Relaxed structures from a DFT study of the reaction SnH4(g) + H* → SnH3* + H2(g) (exchange with a surface group; the two bonds swap partners) at a surface Ge atom next to Ge on H-covered Si(001)-2×1

They can include metastable forms and reference structures, such as a clean host or a free molecule. Learned potentials proposed many of the starting structures, and made any amorphous part.

A slab (Ge2H52Si110Sn), relaxed in r2SCAN+rVV10 with the first 64 atoms held:
165
Lattice="15.3748 0 0 0 15.3748 0 0 0 27.5" pbc="T T F"
H 1.922 0.789 6
H 5.766 0.789 6
H 9.609 0.789 6
H 13.453 0.789 6
H 1.922 3.055 6
H 5.766 3.055 6
H 9.609 3.055 6
H 13.453 3.055 6
H 1.922 4.633 6
H 5.766 4.633 6
H 9.609 4.633 6
H 13.453 4.633 6
H 1.922 6.899 6
H 5.766 6.899 6
H 9.609 6.899 6
H 13.453 6.899 6
H 1.922 8.476 6
H 5.766 8.476 6
H 9.609 8.476 6
H 13.453 8.476 6
H 1.922 10.742 6
H 5.766 10.742 6
H 9.609 10.742 6
H 13.453 10.742 6
H 1.922 12.32 6
H 5.766 12.32 6
H 9.609 12.32 6
H 13.453 12.32 6
H 1.922 14.586 6
H 5.766 14.586 6
H 9.609 14.586 6
H 13.453 14.586 6
Si 1.922 1.922 6.968
Si 5.766 1.922 6.968
Si 9.609 1.922 6.968
Si 13.453 1.922 6.968
Si 1.922 5.766 6.968
Si 5.766 5.766 6.968
Si 9.609 5.766 6.968
Si 13.453 5.766 6.968
Si 1.922 9.609 6.968
Si 5.766 9.609 6.968
Si 9.609 9.609 6.968
Si 13.453 9.609 6.968
Si 1.922 13.453 6.968
Si 5.766 13.453 6.968
Si 9.609 13.453 6.968
Si 13.453 13.453 6.968
Si 0 1.922 8.327
Si 3.844 1.922 8.327
Si 7.687 1.922 8.327
Si 11.531 1.922 8.327
Si 0 5.766 8.327
Si 3.844 5.766 8.327
Si 7.687 5.766 8.327
Si 11.531 5.766 8.327
Si 0 9.609 8.327
Si 3.844 9.609 8.327
Si 7.687 9.609 8.327
Si 11.531 9.609 8.327
Si 0 13.453 8.327
Si 3.844 13.453 8.327
Si 7.687 13.453 8.327
Si 11.531 13.453 8.327
Si 3.877 0 9.683
Si 7.653 0 9.683
Si 11.564 0.001 9.681
Si 15.343 0.001 9.682
Si 3.876 3.843 9.683
Si 7.655 3.843 9.684
Si 11.564 3.843 9.683
Si 15.343 3.843 9.682
Si 3.879 7.688 9.687
Si 7.655 7.688 9.688
Si 11.56 7.688 9.686
Si 15.342 7.687 9.685
Si 3.876 11.531 9.684
Si 7.654 11.531 9.685
Si 11.562 11.531 9.684
Si 15.344 11.531 9.683
Si 1.922 0.001 10.957
Si 9.609 0.001 10.953
Si 1.922 3.843 10.957
Si 9.61 3.843 10.958
Si 1.923 7.688 10.959
Si 9.608 7.689 10.968
Si 1.922 11.53 10.959
Si 9.608 11.528 10.962
Si 5.764 -0.001 11.126
Si 13.454 0.003 11.12
Si 5.764 3.842 11.123
Si 13.455 3.841 11.121
Si 5.767 7.691 11.134
Si 13.451 7.686 11.124
Si 5.764 11.531 11.128
Si 13.454 11.533 11.12
Si 1.922 1.922 12.274
Si 9.609 1.92 12.271
Si 1.921 5.765 12.272
Si 9.611 5.762 12.278
Si 1.925 9.609 12.278
Si 9.604 9.611 12.289
Si 1.921 13.454 12.272
Si 9.611 13.456 12.269
Si 5.765 1.921 12.527
Si 13.454 1.921 12.525
Si 5.763 5.761 12.526
Si 13.456 5.759 12.522
Si 5.763 9.615 12.539
Si 13.455 9.612 12.519
Si 5.764 13.452 12.529
Si 13.454 13.457 12.518
Si 0.109 1.922 13.766
Si 3.734 1.921 13.768
Si 7.797 1.916 13.765
Si 11.423 1.916 13.763
Si 7.793 5.738 13.762
Si 11.43 5.738 13.762
Si 0.108 5.763 13.764
Si 3.732 5.764 13.767
Si 0.105 9.608 13.762
Si 3.732 9.61 13.783
Si 7.79 9.634 13.786
Si 11.432 9.632 13.763
Si 0.105 13.457 13.761
Si 3.731 13.454 13.769
Si 7.799 13.461 13.762
Si 11.426 13.463 13.758
Si 0.715 0 14.986
Si 3.123 0.001 14.988
Si 8.408 0 14.987
Si 10.815 0 14.985
Si 0.716 3.843 14.986
Si 3.124 3.843 14.987
Si 8.407 3.829 14.989
Si 10.815 3.829 14.988
Si 0.71 7.686 14.983
Si 3.117 7.682 14.989
Ge 8.374 7.677 15.031
Ge 10.863 7.685 15.028
Si 0.7 11.533 14.978
Si 3.103 11.537 14.985
Si 10.83 11.548 14.983
Si 8.426 11.554 14.986
H 5.764 9.706 16.294
H 0.177 -0.001 16.378
H 3.658 0 16.382
H 11.354 -0.001 16.377
H 0.179 3.843 16.379
H 3.66 3.844 16.381
H 7.869 3.832 16.382
H 11.354 3.831 16.381
H 0.173 7.685 16.376
H 3.64 7.668 16.387
H 0.165 11.534 16.373
H 3.605 11.558 16.391
H 7.919 11.587 16.39
H 11.366 11.55 16.376
H 7.871 15.372 16.38
H 7.829 7.646 16.465
H 11.422 7.684 16.458
Sn 5.853 9.989 17.979
H 5.667 11.656 18.291
H 7.373 9.467 18.555
H 4.607 9.116 18.754

A slab (Ge2H52Si110Sn), relaxed in r2SCAN+rVV10 with the first 64 atoms held:
165
Lattice="15.3748 0 0 0 15.3748 0 0 0 27.5" pbc="T T F"
H 1.922 0.789 6
H 5.766 0.789 6
H 9.609 0.789 6
H 13.453 0.789 6
H 1.922 3.055 6
H 5.766 3.055 6
H 9.609 3.055 6
H 13.453 3.055 6
H 1.922 4.633 6
H 5.766 4.633 6
H 9.609 4.633 6
H 13.453 4.633 6
H 1.922 6.899 6
H 5.766 6.899 6
H 9.609 6.899 6
H 13.453 6.899 6
H 1.922 8.476 6
H 5.766 8.476 6
H 9.609 8.476 6
H 13.453 8.476 6
H 1.922 10.742 6
H 5.766 10.742 6
H 9.609 10.742 6
H 13.453 10.742 6
H 1.922 12.32 6
H 5.766 12.32 6
H 9.609 12.32 6
H 13.453 12.32 6
H 1.922 14.586 6
H 5.766 14.586 6
H 9.609 14.586 6
H 13.453 14.586 6
Si 1.922 1.922 6.968
Si 5.766 1.922 6.968
Si 9.609 1.922 6.968
Si 13.453 1.922 6.968
Si 1.922 5.766 6.968
Si 5.766 5.766 6.968
Si 9.609 5.766 6.968
Si 13.453 5.766 6.968
Si 1.922 9.609 6.968
Si 5.766 9.609 6.968
Si 9.609 9.609 6.968
Si 13.453 9.609 6.968
Si 1.922 13.453 6.968
Si 5.766 13.453 6.968
Si 9.609 13.453 6.968
Si 13.453 13.453 6.968
Si 0 1.922 8.327
Si 3.844 1.922 8.327
Si 7.687 1.922 8.327
Si 11.531 1.922 8.327
Si 0 5.766 8.327
Si 3.844 5.766 8.327
Si 7.687 5.766 8.327
Si 11.531 5.766 8.327
Si 0 9.609 8.327
Si 3.844 9.609 8.327
Si 7.687 9.609 8.327
Si 11.531 9.609 8.327
Si 0 13.453 8.327
Si 3.844 13.453 8.327
Si 7.687 13.453 8.327
Si 11.531 13.453 8.327
Si 3.876 0 9.683
Si 7.653 0.001 9.682
Si 11.565 0 9.682
Si 15.343 0 9.683
Si 3.875 3.843 9.682
Si 7.654 3.843 9.683
Si 11.564 3.843 9.683
Si 15.343 3.843 9.682
Si 3.878 7.688 9.686
Si 7.657 7.688 9.687
Si 11.562 7.688 9.687
Si 15.341 7.688 9.686
Si 3.876 11.531 9.683
Si 7.656 11.53 9.685
Si 11.563 11.53 9.685
Si 15.343 11.531 9.683
Si 1.922 0 10.958
Si 9.609 0.002 10.951
Si 1.922 3.844 10.958
Si 9.609 3.843 10.957
Si 1.922 7.687 10.958
Si 9.609 7.69 10.969
Si 1.922 11.531 10.958
Si 9.609 11.528 10.962
Si 5.764 0 11.124
Si 13.455 0.001 11.123
Si 5.764 3.841 11.122
Si 13.455 3.841 11.122
Si 5.768 7.688 11.13
Si 13.451 7.688 11.129
Si 5.765 11.532 11.124
Si 13.454 11.532 11.124
Si 1.922 1.922 12.274
Si 9.609 1.92 12.271
Si 1.922 5.765 12.274
Si 9.608 5.762 12.277
Si 1.922 9.609 12.274
Si 9.61 9.611 12.292
Si 1.922 13.453 12.274
Si 9.607 13.457 12.265
Si 5.765 1.921 12.526
Si 13.454 1.921 12.526
Si 5.763 5.76 12.525
Si 13.456 5.76 12.524
Si 5.766 9.614 12.531
Si 13.454 9.614 12.529
Si 5.764 13.454 12.525
Si 13.455 13.455 12.523
Si 0.109 1.922 13.767
Si 3.734 1.922 13.767
Si 7.796 1.916 13.764
Si 11.422 1.916 13.764
Si 7.791 5.739 13.762
Si 11.427 5.738 13.759
Si 0.11 5.765 13.767
Si 3.734 5.764 13.767
Si 0.11 9.61 13.768
Si 3.734 9.61 13.768
Si 7.791 9.634 13.78
Si 11.429 9.632 13.779
Si 0.109 13.453 13.767
Si 3.734 13.453 13.768
Si 7.797 13.46 13.759
Si 11.421 13.464 13.754
Si 0.717 0 14.987
Si 3.126 0 14.987
Si 8.405 -0.001 14.984
Si 10.813 -0.001 14.984
Si 0.717 3.843 14.987
Si 3.126 3.843 14.987
Si 8.405 3.829 14.988
Si 10.814 3.829 14.987
Si 0.717 7.687 14.987
Si 3.126 7.687 14.986
Ge 8.363 7.679 15.036
Ge 10.855 7.677 15.034
Si 0.717 11.532 14.988
Si 3.125 11.532 14.988
Si 8.404 11.555 14.995
Si 10.814 11.557 14.984
H 0.182 0 16.38
H 3.661 0.001 16.381
H 0.181 3.843 16.38
H 3.662 3.843 16.381
H 7.868 3.832 16.381
H 11.353 3.833 16.379
H 0.181 7.687 16.38
H 3.661 7.687 16.38
H 0.18 11.531 16.381
H 3.662 11.533 16.381
H 7.861 11.576 16.385
H 11.371 11.59 16.37
H 7.868 15.371 16.377
H 11.353 15.369 16.376
H 7.796 7.659 16.462
H 11.427 7.651 16.458
H 9.503 9.532 17.458
H 12.009 9.816 18.637
Sn 10.334 10.048 18.857
H 10.008 11.702 19.121
H 9.801 9.133 20.197

A slab (Ge2H52Si110Sn), relaxed in r2SCAN+rVV10 with the first 64 atoms held:
165
Lattice="15.3748 0 0 0 15.3748 0 0 0 27.5" pbc="T T F"
H 1.922 0.789 6
H 5.766 0.789 6
H 9.609 0.789 6
H 13.453 0.789 6
H 1.922 3.055 6
H 5.766 3.055 6
H 9.609 3.055 6
H 13.453 3.055 6
H 1.922 4.633 6
H 5.766 4.633 6
H 9.609 4.633 6
H 13.453 4.633 6
H 1.922 6.899 6
H 5.766 6.899 6
H 9.609 6.899 6
H 13.453 6.899 6
H 1.922 8.476 6
H 5.766 8.476 6
H 9.609 8.476 6
H 13.453 8.476 6
H 1.922 10.742 6
H 5.766 10.742 6
H 9.609 10.742 6
H 13.453 10.742 6
H 1.922 12.32 6
H 5.766 12.32 6
H 9.609 12.32 6
H 13.453 12.32 6
H 1.922 14.586 6
H 5.766 14.586 6
H 9.609 14.586 6
H 13.453 14.586 6
Si 1.922 1.922 6.968
Si 5.766 1.922 6.968
Si 9.609 1.922 6.968
Si 13.453 1.922 6.968
Si 1.922 5.766 6.968
Si 5.766 5.766 6.968
Si 9.609 5.766 6.968
Si 13.453 5.766 6.968
Si 1.922 9.609 6.968
Si 5.766 9.609 6.968
Si 9.609 9.609 6.968
Si 13.453 9.609 6.968
Si 1.922 13.453 6.968
Si 5.766 13.453 6.968
Si 9.609 13.453 6.968
Si 13.453 13.453 6.968
Si 0 1.922 8.327
Si 3.844 1.922 8.327
Si 7.687 1.922 8.327
Si 11.531 1.922 8.327
Si 0 5.766 8.327
Si 3.844 5.766 8.327
Si 7.687 5.766 8.327
Si 11.531 5.766 8.327
Si 0 9.609 8.327
Si 3.844 9.609 8.327
Si 7.687 9.609 8.327
Si 11.531 9.609 8.327
Si 0 13.453 8.327
Si 3.844 13.453 8.327
Si 7.687 13.453 8.327
Si 11.531 13.453 8.327
Si 3.876 0 9.683
Si 7.653 0 9.682
Si 11.565 0 9.682
Si 15.343 0 9.683
Si 3.876 3.843 9.683
Si 7.655 3.844 9.685
Si 11.563 3.844 9.685
Si 15.343 3.843 9.683
Si 3.878 7.687 9.686
Si 7.657 7.687 9.687
Si 11.562 7.687 9.687
Si 15.341 7.687 9.686
Si 3.875 11.532 9.682
Si 7.654 11.532 9.683
Si 11.564 11.531 9.683
Si 15.343 11.532 9.682
Si 1.922 0 10.958
Si 9.609 -0.001 10.953
Si 1.922 3.844 10.958
Si 9.609 3.846 10.961
Si 1.922 7.687 10.958
Si 9.609 7.685 10.969
Si 1.922 11.531 10.958
Si 9.609 11.532 10.957
Si 5.764 0 11.124
Si 13.454 0 11.124
Si 5.765 3.842 11.124
Si 13.454 3.842 11.124
Si 5.768 7.686 11.13
Si 13.45 7.686 11.129
Si 5.764 11.534 11.122
Si 13.455 11.534 11.122
Si 1.922 1.922 12.274
Si 9.609 1.919 12.268
Si 1.922 5.765 12.274
Si 9.609 5.762 12.289
Si 1.922 9.609 12.274
Si 9.609 9.614 12.277
Si 1.922 13.453 12.274
Si 9.609 13.454 12.271
Si 5.764 1.921 12.525
Si 13.454 1.921 12.525
Si 5.766 5.761 12.53
Si 13.454 5.76 12.529
Si 5.763 9.614 12.525
Si 13.457 9.615 12.523
Si 5.765 13.454 12.526
Si 13.454 13.454 12.526
Si 0.109 1.922 13.767
Si 3.735 1.922 13.767
Si 7.797 1.915 13.759
Si 11.421 1.915 13.76
Si 7.791 5.74 13.778
Si 11.428 5.738 13.776
Si 0.11 5.764 13.768
Si 3.734 5.765 13.768
Si 0.11 9.61 13.767
Si 3.734 9.61 13.768
Si 7.791 9.637 13.762
Si 11.428 9.639 13.759
Si 0.11 13.453 13.767
Si 3.734 13.453 13.767
Si 7.797 13.459 13.764
Si 11.422 13.459 13.764
Si 0.718 0 14.987
Si 3.126 0 14.987
Si 8.406 0.001 14.984
Si 10.813 0.001 14.984
Si 0.717 3.843 14.988
Si 3.126 3.843 14.988
Si 8.403 3.821 14.996
Si 10.814 3.821 14.995
Si 0.717 7.687 14.987
Si 3.126 7.688 14.987
Ge 8.363 7.695 15.034
Ge 10.855 7.695 15.024
Si 0.718 11.532 14.987
Si 3.126 11.532 14.987
Si 8.405 11.546 14.989
Si 10.814 11.546 14.989
H 0.182 -0.001 16.381
H 3.662 0 16.381
H 7.868 0.002 16.377
H 11.351 0.003 16.377
H 0.181 3.843 16.382
H 3.662 3.843 16.382
H 7.853 3.8 16.382
H 11.365 3.802 16.382
H 0.181 7.688 16.38
H 3.661 7.688 16.38
H 11.436 7.717 16.448
H 0.182 11.531 16.381
H 3.662 11.532 16.381
H 7.867 11.543 16.381
H 11.353 11.542 16.381
H 7.797 7.714 16.46
H 9.484 5.638 17.476
Sn 10.148 6.258 18.923
H 11.823 5.94 18.954
H 9.877 7.942 18.985
H 9.394 5.504 20.256

A slab (Ge2H50Si110Sn), relaxed in r2SCAN+rVV10 with the first 64 atoms held:
163
Lattice="15.3748 0 0 0 15.3748 0 0 0 27.5" pbc="T T F"
H 1.922 0.789 6
H 5.766 0.789 6
H 9.609 0.789 6
H 13.453 0.789 6
H 1.922 3.055 6
H 5.766 3.055 6
H 9.609 3.055 6
H 13.453 3.055 6
H 1.922 4.633 6
H 5.766 4.633 6
H 9.609 4.633 6
H 13.453 4.633 6
H 1.922 6.899 6
H 5.766 6.899 6
H 9.609 6.899 6
H 13.453 6.899 6
H 1.922 8.476 6
H 5.766 8.476 6
H 9.609 8.476 6
H 13.453 8.476 6
H 1.922 10.742 6
H 5.766 10.742 6
H 9.609 10.742 6
H 13.453 10.742 6
H 1.922 12.32 6
H 5.766 12.32 6
H 9.609 12.32 6
H 13.453 12.32 6
H 1.922 14.586 6
H 5.766 14.586 6
H 9.609 14.586 6
H 13.453 14.586 6
Si 1.922 1.922 6.968
Si 5.766 1.922 6.968
Si 9.609 1.922 6.968
Si 13.453 1.922 6.968
Si 1.922 5.766 6.968
Si 5.766 5.766 6.968
Si 9.609 5.766 6.968
Si 13.453 5.766 6.968
Si 1.922 9.609 6.968
Si 5.766 9.609 6.968
Si 9.609 9.609 6.968
Si 13.453 9.609 6.968
Si 1.922 13.453 6.968
Si 5.766 13.453 6.968
Si 9.609 13.453 6.968
Si 13.453 13.453 6.968
Si 0 1.922 8.327
Si 3.844 1.922 8.327
Si 7.687 1.922 8.327
Si 11.531 1.922 8.327
Si 0 5.766 8.327
Si 3.844 5.766 8.327
Si 7.687 5.766 8.327
Si 11.531 5.766 8.327
Si 0 9.609 8.327
Si 3.844 9.609 8.327
Si 7.687 9.609 8.327
Si 11.531 9.609 8.327
Si 0 13.453 8.327
Si 3.844 13.453 8.327
Si 7.687 13.453 8.327
Si 11.531 13.453 8.327
Si 3.876 0 9.683
Si 7.654 0 9.683
Si 11.564 0 9.683
Si 15.341 0 9.684
Si 3.876 3.843 9.683
Si 7.655 3.844 9.684
Si 11.563 3.843 9.684
Si 15.343 3.843 9.683
Si 3.878 7.687 9.685
Si 7.656 7.687 9.687
Si 11.563 7.687 9.686
Si 15.341 7.688 9.686
Si 3.876 11.532 9.683
Si 7.655 11.531 9.684
Si 11.565 11.532 9.683
Si 15.344 11.532 9.683
Si 1.921 0.001 10.957
Si 9.609 -0.001 10.956
Si 1.922 3.844 10.958
Si 9.609 3.844 10.959
Si 1.923 7.688 10.959
Si 9.61 7.686 10.965
Si 1.923 11.531 10.959
Si 9.611 11.533 10.957
Si 5.764 0 11.124
Si 13.453 0 11.125
Si 5.764 3.842 11.124
Si 13.454 3.84 11.122
Si 5.767 7.687 11.129
Si 13.451 7.687 11.128
Si 5.764 11.533 11.124
Si 13.455 11.534 11.122
Si 1.921 1.922 12.274
Si 9.609 1.92 12.272
Si 1.921 5.766 12.274
Si 9.608 5.763 12.281
Si 1.925 9.61 12.277
Si 9.613 9.613 12.275
Si 1.92 13.454 12.273
Si 9.609 13.454 12.274
Si 5.764 1.921 12.526
Si 13.453 1.921 12.527
Si 5.763 5.762 12.528
Si 13.455 5.759 12.524
Si 5.763 9.613 12.527
Si 13.456 9.615 12.524
Si 5.763 13.454 12.526
Si 13.451 13.453 12.527
Si 0.109 1.922 13.768
Si 3.734 1.922 13.768
Si 7.796 1.916 13.764
Si 11.421 1.915 13.765
Si 7.791 5.743 13.768
Si 11.428 5.736 13.763
Si 0.109 5.764 13.766
Si 3.733 5.765 13.769
Si 0.109 9.611 13.766
Si 3.736 9.61 13.776
Si 7.796 9.63 13.756
Si 11.428 9.637 13.762
Si 0.108 13.454 13.766
Si 3.732 13.454 13.766
Si 7.794 13.458 13.765
Si 11.42 13.456 13.768
Si 0.717 0 14.987
Si 3.125 0 14.987
Si 8.404 0 14.987
Si 10.811 -0.001 14.987
Si 0.717 3.843 14.987
Si 3.126 3.843 14.988
Si 8.403 3.828 14.991
Si 10.812 3.828 14.991
Si 0.713 7.687 14.985
Si 3.121 7.686 14.989
Ge 8.358 7.69 15.045
Ge 10.854 7.686 15.018
Si 0.715 11.533 14.986
Si 3.122 11.536 14.989
Si 8.401 11.541 14.986
Si 10.809 11.542 14.993
H 0.182 -0.001 16.381
H 3.661 0 16.38
H 7.865 0.001 16.379
H 11.348 0.001 16.381
H 0.181 3.844 16.381
H 3.662 3.845 16.382
H 7.864 3.825 16.383
H 11.351 3.83 16.383
H 0.177 7.686 16.378
H 3.645 7.678 16.386
H 0.18 11.533 16.38
H 7.859 11.533 16.379
H 11.339 11.533 16.389
H 3.648 11.551 16.385
H 11.405 7.688 16.454
Sn 7.518 7.797 17.507
H 5.922 8.412 17.585
H 7.554 6.247 18.23
H 8.546 8.838 18.395
